Relaxed structures from a DFT study of As on Pt's site at the intrinsic stacking fault on (111) in Pt (Fm-3m)

They can include metastable forms and reference structures, such as a clean host or a free molecule. Learned potentials proposed many of the starting structures, and made any amorphous part.

A guest at one site (AsPt131), relaxed in r2SCAN:
132
Lattice="8.3613 -4.8274 0 0 9.6548 0 0 0 25.1164" pbc="T T T"
Pt 5.575 -3.219 2.233
Pt 1.394 -0.803 2.238
Pt 4.181 -0.805 2.237
Pt 6.969 -0.805 2.233
Pt 0.001 1.608 2.238
Pt 2.786 1.608 2.238
Pt 5.573 1.608 2.233
Pt 1.394 4.024 2.237
Pt 4.179 4.022 2.233
Pt 6.967 4.022 2.237
Pt 0 6.438 2.233
Pt 2.787 6.438 2.233
Pt 6.971 -4.021 4.513
Pt 2.784 -1.607 4.513
Pt 5.567 -1.605 4.504
Pt 1.394 0.805 4.522
Pt 4.177 0.806 4.513
Pt 6.968 0.805 4.507
Pt 0 3.215 4.513
Pt 2.787 3.215 4.513
Pt 5.581 3.222 4.504
Pt 1.394 5.624 4.504
Pt 4.181 5.632 4.507
Pt 0.003 8.047 4.513
Pt 6.956 -2.407 6.769
Pt 0.003 0.002 6.8
Pt 2.784 0.002 6.8
Pt 5.571 0.004 6.781
Pt 8.36 -0.005 6.781
Pt 1.394 2.41 6.8
Pt 4.192 2.42 6.769
Pt 6.972 2.415 6.781
Pt 2.789 4.823 6.781
Pt 5.577 4.831 6.781
Pt 1.394 7.228 6.769
Pt 4.176 7.242 6.781
Pt 5.581 -3.222 9.046
Pt 6.975 -0.809 9.046
Pt 5.567 1.605 9.046
Pt 4.174 4.019 9.046
Pt 0 6.445 9.046
Pt 2.787 6.445 9.046
Pt 1.394 -0.793 9.07
Pt 4.181 -0.805 9.052
Pt 0.01 1.603 9.07
Pt 2.777 1.603 9.07
Pt 1.394 4.023 9.052
Pt 6.968 4.023 9.052
Pt 6.978 -4.026 11.341
Pt 2.784 -1.599 11.341
Pt 5.58 -1.613 11.342
Pt 4.17 0.802 11.341
Pt 6.968 0.805 11.343
Pt 0.008 3.211 11.341
Pt 2.78 3.211 11.341
Pt 5.568 3.215 11.342
Pt 1.394 5.639 11.342
Pt 4.181 5.632 11.343
Pt 0.003 8.056 11.341
As 1.394 0.805 11.686
Pt 5.558 -3.209 13.68
Pt 8.328 -3.199 13.686
Pt 4.172 -0.799 13.675
Pt 6.952 -0.795 13.68
Pt 2.821 1.629 13.686
Pt 5.59 1.618 13.68
Pt 1.394 4.013 13.675
Pt 4.196 4.032 13.68
Pt 6.977 4.028 13.675
Pt 0 6.418 13.68
Pt 2.787 6.418 13.68
Pt 1.394 8.811 13.686
Pt 2.793 -1.608 15.988
Pt 5.579 -1.612 15.984
Pt 1.394 0.805 15.986
Pt 4.183 0.799 15.988
Pt 6.968 0.805 15.986
Pt 0.003 3.223 15.988
Pt 2.784 3.223 15.988
Pt 5.569 3.215 15.984
Pt 8.356 3.219 15.988
Pt 1.394 5.638 15.984
Pt 4.181 5.632 15.986
Pt 6.966 5.627 15.988
Pt 4.187 -2.415 18.255
Pt 6.972 -2.416 18.254
Pt 2.788 -0.001 18.255
Pt 5.578 -0.005 18.255
Pt 1.394 2.415 18.255
Pt 4.176 2.411 18.254
Pt 6.962 2.412 18.255
Pt 0.002 4.833 18.255
Pt 2.785 4.833 18.255
Pt 5.57 4.823 18.255
Pt 8.36 4.827 18.255
Pt 1.394 7.246 18.254
Pt 5.577 -3.22 20.525
Pt 1.394 -0.804 20.527
Pt 4.183 -0.806 20.526
Pt 6.97 -0.806 20.525
Pt 0.001 1.609 20.527
Pt 2.786 1.609 20.527
Pt 5.572 1.608 20.525
Pt 1.394 4.025 20.526
Pt 4.178 4.021 20.525
Pt 6.966 4.022 20.526
Pt 0 6.439 20.525
Pt 2.787 6.439 20.525
Pt 6.968 -4.024 22.802
Pt 2.788 -1.608 22.802
Pt 5.576 -1.61 22.801
Pt 1.394 0.805 22.804
Pt 4.18 0.804 22.802
Pt 6.968 0.805 22.798
Pt 0.001 3.218 22.802
Pt 2.786 3.218 22.802
Pt 5.573 3.217 22.801
Pt 1.394 5.634 22.801
Pt 4.181 5.632 22.798
Pt 0 8.047 22.802
Pt 4.181 -2.414 25.075
Pt 6.968 -2.414 25.077
Pt 0 0 25.08
Pt 2.788 0 25.08
Pt 5.574 0 25.075
Pt 1.394 2.414 25.08
Pt 4.18 2.414 25.077
Pt 6.967 2.414 25.075
Pt 0 4.828 25.075
Pt 2.787 4.828 25.075
Pt 5.574 4.827 25.075
Pt 1.394 7.241 25.077

A guest at one site (AsPt131), relaxed in r2SCAN:
132
Lattice="8.3613 -4.8274 0 0 9.6548 0 0 0 25.1164" pbc="T T T"
Pt 5.568 -3.215 2.238
Pt 1.389 -0.802 2.229
Pt 4.174 -0.798 2.239
Pt 6.965 -0.814 2.239
Pt 0 1.604 2.229
Pt 2.793 1.613 2.238
Pt 5.583 1.611 2.239
Pt 1.396 4.014 2.239
Pt 4.187 4.03 2.239
Pt 6.972 4.025 2.229
Pt 0 6.43 2.238
Pt 2.778 6.439 2.239
Pt 6.967 -4.023 4.508
Pt 2.796 -1.614 4.526
Pt 5.574 -1.609 4.519
Pt 1.394 0.805 4.508
Pt 4.181 0.805 4.519
Pt 6.968 0.804 4.519
Pt 0 3.229 4.526
Pt 2.787 3.219 4.519
Pt 5.565 3.213 4.526
Pt 1.394 5.632 4.519
Pt 4.18 5.632 4.519
Pt 0 8.045 4.508
Pt 4.188 -2.418 6.799
Pt 6.971 -2.414 6.788
Pt 0 0 6.782
Pt 2.785 -0.002 6.788
Pt 5.574 0 6.793
Pt 1.391 2.413 6.788
Pt 4.173 2.41 6.799
Pt 6.967 2.416 6.788
Pt 0 4.836 6.799
Pt 2.787 4.827 6.793
Pt 5.576 4.825 6.788
Pt 1.394 7.244 6.788
Pt 5.576 -3.219 9.057
Pt 1.393 -0.804 9.055
Pt 4.18 -0.804 9.058
Pt 6.968 -0.806 9.058
Pt 0 1.609 9.055
Pt 2.786 1.608 9.057
Pt 5.575 1.61 9.058
Pt 1.394 4.022 9.058
Pt 4.182 4.023 9.058
Pt 6.968 4.023 9.055
Pt 0 6.438 9.057
Pt 2.786 6.437 9.058
Pt 6.968 -4.023 11.354
Pt 2.789 -1.61 11.357
Pt 5.575 -1.609 11.355
Pt 1.393 0.804 11.354
Pt 4.18 0.804 11.355
Pt 6.967 0.805 11.355
Pt 0 3.22 11.357
Pt 2.786 3.218 11.355
Pt 5.573 3.217 11.357
Pt 1.394 5.633 11.355
Pt 4.181 5.631 11.355
Pt 0 8.046 11.354
Pt 5.573 -3.217 13.683
Pt 1.393 -0.804 13.686
Pt 4.18 -0.804 13.684
Pt 6.967 -0.805 13.684
Pt 0 1.609 13.686
Pt 2.789 1.61 13.683
Pt 5.575 1.609 13.684
Pt 1.394 4.022 13.684
Pt 4.181 4.024 13.684
Pt 6.968 4.023 13.686
Pt 0 6.435 13.683
Pt 2.786 6.436 13.684
Pt 6.968 -4.023 15.985
Pt 2.786 -1.608 15.983
Pt 5.575 -1.61 15.982
Pt 1.393 0.804 15.985
Pt 4.18 0.804 15.982
Pt 6.968 0.806 15.982
Pt 0 3.217 15.983
Pt 2.786 3.218 15.982
Pt 5.576 3.219 15.983
Pt 1.394 5.633 15.982
Pt 4.182 5.631 15.982
Pt 0 8.046 15.985
Pt 4.173 -2.41 18.241
Pt 5.574 0 18.247
Pt 4.188 2.418 18.241
Pt 0 4.819 18.241
Pt 2.787 4.827 18.247
Pt 6.967 -2.416 18.252
Pt 0 0 18.258
Pt 2.785 0.002 18.252
Pt 1.394 2.411 18.252
Pt 6.971 2.414 18.252
Pt 5.576 4.83 18.252
Pt 1.391 7.242 18.252
Pt 5.565 -3.213 20.513
Pt 1.394 -0.805 20.532
Pt 4.181 -0.805 20.521
Pt 6.968 -0.804 20.521
Pt 0 1.609 20.532
Pt 2.796 1.614 20.513
Pt 5.574 1.609 20.521
Pt 1.394 4.023 20.521
Pt 4.18 4.023 20.521
Pt 6.967 4.023 20.532
Pt 0 6.426 20.513
Pt 2.787 6.436 20.521
Pt 6.972 -4.025 22.811
Pt 2.793 -1.613 22.802
Pt 5.583 -1.611 22.801
Pt 1.389 0.802 22.811
Pt 4.174 0.798 22.801
Pt 6.965 0.814 22.801
Pt 0 3.225 22.802
Pt 2.778 3.216 22.801
Pt 5.568 3.215 22.802
Pt 1.396 5.641 22.801
Pt 4.187 5.625 22.801
Pt 0 8.051 22.811
Pt 4.181 -2.414 25.078
Pt 6.972 -2.422 25.078
As 0 0 25.078
Pt 2.778 0 25.078
Pt 5.574 0 25.078
Pt 1.389 2.406 25.078
Pt 4.181 2.414 25.078
Pt 6.972 2.422 25.078
Pt 0 4.827 25.078
Pt 2.787 4.827 25.078
Pt 5.583 4.827 25.078
Pt 1.389 7.249 25.078

A guest at one site (AsPt131), relaxed in r2SCAN:
132
Lattice="8.3613 -4.8274 0 0 9.6548 0 0 0 25.1164" pbc="T T T"
Pt 5.702 -3.291 2.235
Pt 1.522 -0.878 2.238
Pt 4.307 -0.876 2.237
Pt 7.096 -0.878 2.235
Pt 0.129 1.535 2.232
Pt 2.916 1.536 2.238
Pt 5.701 1.535 2.236
Pt 1.524 3.95 2.236
Pt 7.097 3.948 2.236
Pt 4.309 3.95 2.236
Pt 0.128 6.363 2.236
Pt 2.916 6.365 2.236
Pt 7.199 -4.152 4.51
Pt 3.014 -1.74 4.522
Pt 5.796 -1.736 4.509
Pt 1.626 0.672 4.519
Pt 4.408 0.675 4.522
Pt 7.196 0.671 4.515
Pt 0.228 3.084 4.51
Pt 3.021 3.085 4.518
Pt 5.812 3.09 4.51
Pt 1.624 5.492 4.51
Pt 4.411 5.503 4.515
Pt 0.233 7.911 4.518
Pt 4.524 -2.607 6.799
Pt 7.302 -2.606 6.782
Pt 3.128 -0.196 6.818
Pt 5.914 -0.199 6.799
Pt 1.743 2.22 6.796
Pt 4.53 2.217 6.798
Pt 7.311 2.207 6.798
Pt 0.347 4.629 6.795
Pt 3.139 4.635 6.798
Pt 5.92 4.627 6.795
Pt 1.739 7.039 6.798
Pt 0.344 9.45 6.796
Pt 0.461 1.344 9.044
Pt 1.881 -1.079 9.125
Pt 4.674 -1.089 9.1
Pt 7.461 -1.082 9.081
Pt 3.269 1.326 9.125
Pt 6.058 1.317 9.092
Pt 4.664 3.739 9.085
Pt 7.448 3.729 9.081
Pt 1.888 3.756 9.081
Pt 6.062 6.149 9.081
Pt 0.489 6.161 9.085
Pt 3.283 6.165 9.092
As 1.878 0.526 11.214
Pt 3.45 -1.974 11.391
Pt 6.244 -1.994 11.379
Pt 4.828 0.415 11.391
Pt 7.632 0.405 11.378
Pt 0.688 2.828 11.377
Pt 3.48 2.85 11.384
Pt 6.242 2.83 11.379
Pt 2.064 5.25 11.379
Pt 7.651 5.233 11.377
Pt 4.86 5.257 11.378
Pt 0.667 7.632 11.384
Pt 0.896 -0.494 13.632
Pt 2.27 1.886 13.631
Pt 5.043 -2.912 13.677
Pt 7.833 -2.912 13.674
Pt 3.674 -0.511 13.692
Pt 6.438 -0.496 13.677
Pt 5.05 1.911 13.67
Pt 7.841 1.919 13.67
Pt 0.865 4.322 13.672
Pt 3.653 4.319 13.67
Pt 6.445 4.332 13.672
Pt 2.264 6.741 13.67
Pt 1.023 1.02 15.937
Pt 6.594 -3.807 15.962
Pt 2.413 -1.392 15.954
Pt 5.214 -1.4 15.979
Pt 7.989 -1.391 15.962
Pt 3.806 1.022 15.954
Pt 6.591 1.026 15.959
Pt 2.407 3.44 15.957
Pt 5.194 3.439 15.955
Pt 7.98 3.438 15.957
Pt 3.802 5.849 15.959
Pt 1.013 5.853 15.955
Pt 8.104 -4.676 18.235
Pt 3.92 -2.261 18.245
Pt 6.713 -2.266 18.249
Pt 2.525 0.152 18.233
Pt 5.313 0.151 18.245
Pt 8.1 0.151 18.242
Pt 1.135 2.563 18.235
Pt 3.916 2.567 18.235
Pt 6.702 2.565 18.241
Pt 2.524 4.984 18.241
Pt 5.314 4.98 18.242
Pt 1.13 7.395 18.235
Pt 5.412 -3.124 20.522
Pt 8.201 -3.125 20.519
Pt 1.233 -0.711 20.515
Pt 4.019 -0.71 20.521
Pt 6.807 -0.71 20.522
Pt 2.627 1.703 20.515
Pt 5.414 1.706 20.516
Pt 8.201 1.703 20.519
Pt 1.232 4.115 20.519
Pt 4.02 4.117 20.519
Pt 6.808 4.118 20.519
Pt 2.624 6.529 20.516
Pt 6.903 -3.984 22.798
Pt 2.722 -1.571 22.794
Pt 5.51 -1.571 22.798
Pt 8.296 -1.57 22.798
Pt 1.329 0.843 22.795
Pt 4.116 0.844 22.794
Pt 6.903 0.845 22.797
Pt 2.721 3.256 22.797
Pt 5.509 3.257 22.796
Pt 8.297 3.258 22.797
Pt 1.328 5.671 22.796
Pt 4.114 5.67 22.797
Pt 4.211 -2.431 25.073
Pt 6.998 -2.43 25.074
Pt 0.031 -0.017 25.075
Pt 2.817 -0.016 25.075
Pt 5.605 -0.016 25.073
Pt 1.425 2.398 25.075
Pt 4.212 2.396 25.073
Pt 6.999 2.396 25.074
Pt 0.032 4.811 25.075
Pt 2.819 4.81 25.074
Pt 5.605 4.81 25.075
Pt 1.425 7.225 25.073

A guest at one site (AsPt131), relaxed in r2SCAN:
132
Lattice="8.3613 -4.8274 0 0 9.6548 0 0 0 25.1164" pbc="T T T"
Pt 5.572 -3.213 2.233
Pt 1.394 -0.798 2.238
Pt 4.176 -0.798 2.238
Pt 6.959 -0.796 2.229
Pt 0 1.616 2.238
Pt 2.785 1.614 2.246
Pt 5.569 1.616 2.238
Pt 8.359 1.614 2.233
Pt 1.391 4.025 2.238
Pt 4.178 4.025 2.238
Pt 6.971 4.031 2.229
Pt 2.785 6.434 2.229
Pt 6.967 -4.015 4.513
Pt 5.568 -1.604 4.513
Pt 8.344 -1.596 4.499
Pt 1.392 0.81 4.525
Pt 4.177 0.81 4.524
Pt 6.963 0.812 4.513
Pt 2.785 3.222 4.525
Pt 5.586 3.231 4.499
Pt 1.389 5.633 4.513
Pt 4.18 5.633 4.513
Pt 2.785 8.034 4.499
Pt 0.001 8.051 4.513
Pt 4.178 -2.397 6.784
Pt 6.975 -2.415 6.784
Pt -0.001 0.006 6.786
Pt 2.785 0.022 6.794
Pt 5.57 0.006 6.786
Pt 1.406 2.41 6.794
Pt 4.164 2.41 6.794
Pt 6.955 2.413 6.784
Pt 0.008 4.826 6.784
Pt 2.785 4.83 6.786
Pt 5.562 4.826 6.784
Pt 1.391 7.257 6.784
Pt 5.572 -3.214 9.044
Pt 1.4 -0.787 9.046
Pt 4.169 -0.787 9.046
Pt 6.966 -0.8 9.045
Pt 0.013 1.615 9.046
Pt 5.556 1.615 9.046
Pt 8.359 1.614 9.044
Pt 1.397 4.013 9.046
Pt 4.172 4.013 9.046
Pt 6.964 4.027 9.045
Pt 2.785 6.442 9.045
As 2.783 1.615 9.406
Pt 5.583 -1.613 11.347
Pt 6.978 0.804 11.347
Pt 8.347 3.214 11.347
Pt 6.952 5.631 11.347
Pt 1.389 5.651 11.347
Pt 4.18 5.651 11.347
Pt 2.784 -1.598 11.354
Pt 1.355 0.789 11.378
Pt 4.213 0.789 11.377
Pt 0.002 3.22 11.354
Pt 5.566 3.22 11.354
Pt 2.784 3.264 11.378
Pt 5.572 -3.214 13.684
Pt 8.353 -3.202 13.699
Pt 4.171 -0.81 13.698
Pt 6.951 -0.792 13.686
Pt 2.785 1.614 13.699
Pt 5.577 1.625 13.698
Pt 8.359 1.614 13.684
Pt 1.379 4.026 13.699
Pt 4.19 4.026 13.698
Pt 6.98 4.036 13.686
Pt 2.785 6.424 13.686
Pt 1.398 8.845 13.698
Pt 6.966 -4.017 15.99
Pt 5.57 -1.605 15.99
Pt 8.354 -1.602 15.994
Pt 1.391 0.809 15.991
Pt 4.178 0.81 15.991
Pt 6.965 0.811 15.99
Pt 2.785 3.222 15.991
Pt 5.577 3.226 15.994
Pt 8.36 3.223 15.99
Pt 1.39 5.636 15.99
Pt 4.179 5.635 15.99
Pt 2.785 8.045 15.994
Pt 8.359 -4.822 18.257
Pt 4.178 -2.409 18.256
Pt 6.965 -2.408 18.256
Pt 2.785 0.005 18.257
Pt 5.571 0.005 18.257
Pt 8.358 0.005 18.256
Pt 1.391 2.418 18.257
Pt 4.178 2.418 18.257
Pt 6.965 2.419 18.256
Pt 2.785 4.832 18.257
Pt 5.572 4.832 18.256
Pt 1.391 7.246 18.256
Pt 5.572 -3.213 20.523
Pt 8.36 -3.215 20.528
Pt 1.39 -0.798 20.528
Pt 4.179 -0.798 20.528
Pt 6.968 -0.801 20.526
Pt 2.785 1.614 20.53
Pt 5.571 1.613 20.528
Pt 8.359 1.614 20.523
Pt 1.393 4.028 20.528
Pt 4.177 4.028 20.528
Pt 6.963 4.026 20.526
Pt 2.785 6.444 20.526
Pt 6.964 -4.019 22.8
Pt 2.785 -1.603 22.802
Pt 5.573 -1.604 22.8
Pt 8.36 -1.605 22.802
Pt 1.39 0.809 22.808
Pt 4.179 0.809 22.808
Pt 6.966 0.808 22.8
Pt 2.785 3.224 22.808
Pt 5.571 3.223 22.802
Pt 8.358 3.223 22.8
Pt 1.392 5.638 22.8
Pt 4.178 5.638 22.8
Pt 8.357 -4.824 25.08
Pt 4.179 -2.407 25.074
Pt 6.967 -2.411 25.074
Pt 2.785 0.006 25.081
Pt 5.574 0.004 25.08
Pt 1.392 2.418 25.081
Pt 4.178 2.418 25.081
Pt 6.964 2.417 25.074
Pt 0 4.832 25.074
Pt 2.785 4.835 25.08
Pt 5.569 4.832 25.074
Pt 1.39 7.248 25.074

A guest at one site (AsPt131), relaxed in r2SCAN:
132
Lattice="8.3613 -4.8274 0 0 9.6548 0 0 0 25.1164" pbc="T T T"
Pt 5.56 -3.211 2.225
Pt 4.179 -0.802 2.238
Pt 6.966 -0.809 2.237
Pt 0.001 1.607 2.245
Pt 2.802 1.616 2.225
Pt 5.579 1.608 2.238
Pt 1.396 4.018 2.237
Pt 4.183 4.025 2.238
Pt 6.969 4.022 2.246
Pt 0.001 6.418 2.225
Pt 2.784 6.435 2.238
Pt 1.393 8.849 2.246
Pt 5.582 -1.614 4.516
Pt 1.384 0.797 4.518
Pt 4.174 0.798 4.516
Pt 6.967 0.811 4.516
Pt 0.001 3.216 4.515
Pt 2.78 3.213 4.516
Pt 5.576 3.217 4.515
Pt 1.395 5.638 4.516
Pt 4.188 5.626 4.516
Pt 6.979 5.625 4.518
Pt 2.787 8.045 4.515
Pt 0.001 8.055 4.518
Pt 4.177 -2.413 6.786
Pt 6.972 -2.428 6.78
Pt 2.774 0.002 6.78
Pt 5.574 -0.001 6.789
Pt 1.391 2.399 6.78
Pt 4.185 2.415 6.786
Pt 6.978 2.421 6.78
Pt 0.001 4.821 6.786
Pt 2.788 4.826 6.789
Pt 5.589 4.83 6.78
Pt 1.384 7.249 6.78
As 0.001 9.651 7.026
Pt 4.177 -0.8 9.056
Pt 6.964 -0.814 9.055
Pt 0.001 1.617 9.059
Pt 2.798 1.613 9.054
Pt 5.583 1.607 9.056
Pt 1.399 4.014 9.055
Pt 4.186 4.027 9.056
Pt 6.96 4.015 9.06
Pt 0.001 6.421 9.055
Pt 2.78 6.434 9.056
Pt 5.564 6.44 9.054
Pt 1.403 8.843 9.06
Pt 5.588 -1.614 11.361
Pt 1.392 0.8 11.353
Pt 4.174 0.791 11.362
Pt 6.963 0.813 11.362
Pt 0.001 3.246 11.37
Pt 2.775 3.214 11.361
Pt 5.548 3.2 11.371
Pt 1.4 5.64 11.362
Pt 4.189 5.618 11.362
Pt 6.97 5.628 11.353
Pt 0.001 8.044 11.353
Pt 2.814 8.027 11.371
Pt 4.184 -0.808 13.698
Pt 6.967 -0.805 13.698
Pt 0.001 1.607 13.682
Pt 2.786 1.605 13.688
Pt 5.574 1.605 13.698
Pt 1.395 4.022 13.698
Pt 4.179 4.02 13.698
Pt 6.969 4.02 13.683
Pt 0.001 6.436 13.689
Pt 2.789 6.432 13.698
Pt 5.576 6.433 13.688
Pt 1.394 8.848 13.683
Pt 5.572 -1.612 15.991
Pt 1.394 0.803 15.984
Pt 4.182 0.805 15.992
Pt 6.97 0.801 15.992
Pt 0.001 3.212 15.99
Pt 2.79 3.216 15.991
Pt 5.578 3.218 15.99
Pt 1.393 5.628 15.992
Pt 4.181 5.632 15.992
Pt 6.968 5.63 15.984
Pt 0.001 8.043 15.985
Pt 2.784 8.045 15.99
Pt 6.969 -2.417 18.254
Pt 2.786 -0.002 18.255
Pt 5.575 -0.002 18.255
Pt 1.394 2.411 18.254
Pt 4.182 2.412 18.255
Pt 6.969 2.413 18.255
Pt 0.001 4.825 18.255
Pt 2.788 4.826 18.255
Pt 5.577 4.826 18.255
Pt 1.393 7.24 18.255
Pt 4.181 7.24 18.255
Pt 0.001 9.653 18.252
Pt 5.575 -3.219 20.525
Pt 4.181 -0.806 20.525
Pt 6.969 -0.806 20.524
Pt 0.001 1.608 20.528
Pt 2.788 1.608 20.525
Pt 5.575 1.608 20.525
Pt 1.394 4.021 20.524
Pt 4.182 4.021 20.525
Pt 6.969 4.021 20.529
Pt 0.001 6.435 20.525
Pt 2.788 6.435 20.525
Pt 1.394 8.849 20.529
Pt 6.969 -4.024 22.803
Pt 2.79 -1.611 22.804
Pt 5.577 -1.61 22.8
Pt 1.394 0.803 22.803
Pt 4.18 0.802 22.8
Pt 6.967 0.805 22.8
Pt 0.001 3.219 22.803
Pt 2.786 3.217 22.8
Pt 5.573 3.216 22.804
Pt 1.395 5.632 22.8
Pt 4.183 5.629 22.8
Pt 0.001 8.045 22.803
Pt 4.175 -2.411 25.071
Pt 6.968 -2.418 25.078
Pt 0.001 -0.001 25.084
Pt 2.785 0.001 25.078
Pt 5.575 -0.001 25.076
Pt 1.395 2.41 25.078
Pt 4.188 2.416 25.071
Pt 6.971 2.413 25.078
Pt 0.001 4.819 25.071
Pt 2.788 4.826 25.076
Pt 5.577 4.828 25.078
Pt 1.392 7.241 25.078

A guest at one site (AsPt131), relaxed in r2SCAN:
132
Lattice="8.3613 -4.8274 0 0 9.6548 0 0 0 25.1164" pbc="T T T"
As 2.783 1.608 2.047
Pt 5.572 -3.218 2.239
Pt 1.394 -0.793 2.246
Pt 4.175 -0.793 2.246
Pt 6.969 -0.806 2.241
Pt 0.009 1.606 2.246
Pt 5.561 1.606 2.246
Pt 8.359 1.609 2.239
Pt 1.4 4.015 2.246
Pt 4.17 4.015 2.246
Pt 6.962 4.021 2.241
Pt 2.785 6.441 2.241
Pt 6.973 -4.017 4.517
Pt 5.563 -1.605 4.517
Pt 8.358 -1.608 4.517
Pt 1.4 0.81 4.512
Pt 4.169 0.81 4.512
Pt 6.958 0.811 4.517
Pt 2.785 3.208 4.512
Pt 5.573 3.219 4.518
Pt 1.39 5.623 4.517
Pt 4.18 5.623 4.517
Pt 0.007 8.049 4.517
Pt 2.785 8.045 4.517
Pt 4.18 -2.411 6.791
Pt 6.967 -2.416 6.791
Pt 2.785 0.001 6.783
Pt 5.584 -0.007 6.802
Pt 1.392 2.413 6.783
Pt 4.177 2.413 6.783
Pt 6.964 2.411 6.791
Pt 0.001 4.828 6.791
Pt 2.785 4.842 6.802
Pt 5.569 4.828 6.791
Pt 8.347 4.821 6.802
Pt 1.39 7.244 6.791
Pt 1.39 -0.801 9.056
Pt 4.179 -0.801 9.056
Pt 6.973 -0.809 9.063
Pt 0 1.606 9.056
Pt 2.784 1.609 9.053
Pt 5.569 1.606 9.056
Pt 8.359 1.609 9.058
Pt 1.395 4.022 9.056
Pt 4.174 4.022 9.056
Pt 6.957 4.018 9.063
Pt 2.785 6.445 9.063
Pt 5.572 6.437 9.058
Pt 5.571 -1.61 11.356
Pt 8.357 -1.609 11.354
Pt 1.39 0.804 11.356
Pt 4.178 0.804 11.357
Pt 6.965 0.804 11.356
Pt 2.784 3.219 11.357
Pt 5.573 3.219 11.354
Pt 8.358 3.218 11.356
Pt 1.39 5.632 11.356
Pt 4.178 5.632 11.356
Pt 6.964 5.632 11.356
Pt 2.784 8.044 11.354
Pt 5.572 -3.218 13.685
Pt 8.36 -3.217 13.684
Pt 1.393 -0.804 13.684
Pt 4.177 -0.804 13.684
Pt 6.964 -0.803 13.684
Pt 2.785 1.609 13.686
Pt 5.571 1.611 13.684
Pt 8.359 1.609 13.685
Pt 1.391 4.022 13.684
Pt 4.179 4.022 13.684
Pt 6.967 4.024 13.685
Pt 2.785 6.435 13.684
Pt 6.966 -4.022 15.981
Pt 5.571 -1.609 15.981
Pt 8.358 -1.608 15.982
Pt 1.391 0.805 15.985
Pt 4.178 0.805 15.985
Pt 6.965 0.806 15.981
Pt 2.785 3.218 15.985
Pt 5.573 3.219 15.982
Pt 8.36 3.219 15.981
Pt 1.391 5.631 15.981
Pt 4.179 5.631 15.981
Pt 2.785 8.044 15.982
Pt 8.36 -4.827 18.247
Pt 4.179 -2.413 18.247
Pt 6.966 -2.414 18.247
Pt 2.785 0 18.25
Pt 5.57 0.001 18.247
Pt 8.359 0 18.247
Pt 1.391 2.414 18.25
Pt 4.178 2.414 18.25
Pt 6.965 2.413 18.247
Pt 2.785 4.826 18.247
Pt 5.571 4.827 18.247
Pt 1.391 7.242 18.247
Pt 8.36 -3.214 20.521
Pt 1.395 -0.805 20.521
Pt 4.174 -0.805 20.521
Pt 6.955 -0.798 20.51
Pt 2.785 1.609 20.526
Pt 5.571 1.613 20.522
Pt 8.359 1.609 20.519
Pt 1.388 4.02 20.521
Pt 4.181 4.02 20.522
Pt 6.976 4.029 20.511
Pt 2.785 6.425 20.51
Pt 5.572 6.437 20.519
Pt 5.572 -1.609 22.797
Pt 8.349 -1.604 22.789
Pt 1.39 0.804 22.804
Pt 4.18 0.804 22.804
Pt 6.966 0.805 22.797
Pt 2.785 3.22 22.804
Pt 5.581 3.224 22.789
Pt 8.359 3.218 22.797
Pt 1.391 5.632 22.797
Pt 4.179 5.633 22.797
Pt 6.965 5.632 22.797
Pt 2.785 8.035 22.789
Pt 4.182 -2.405 25.078
Pt 6.97 -2.421 25.078
Pt 2.785 -0.006 25.081
Pt 5.583 -0.006 25.08
Pt 1.386 2.417 25.081
Pt 4.183 2.417 25.082
Pt 6.96 2.406 25.078
Pt 0.007 4.827 25.078
Pt 2.785 4.84 25.08
Pt 5.563 4.827 25.078
Pt 8.348 4.821 25.08
Pt 1.387 7.249 25.078
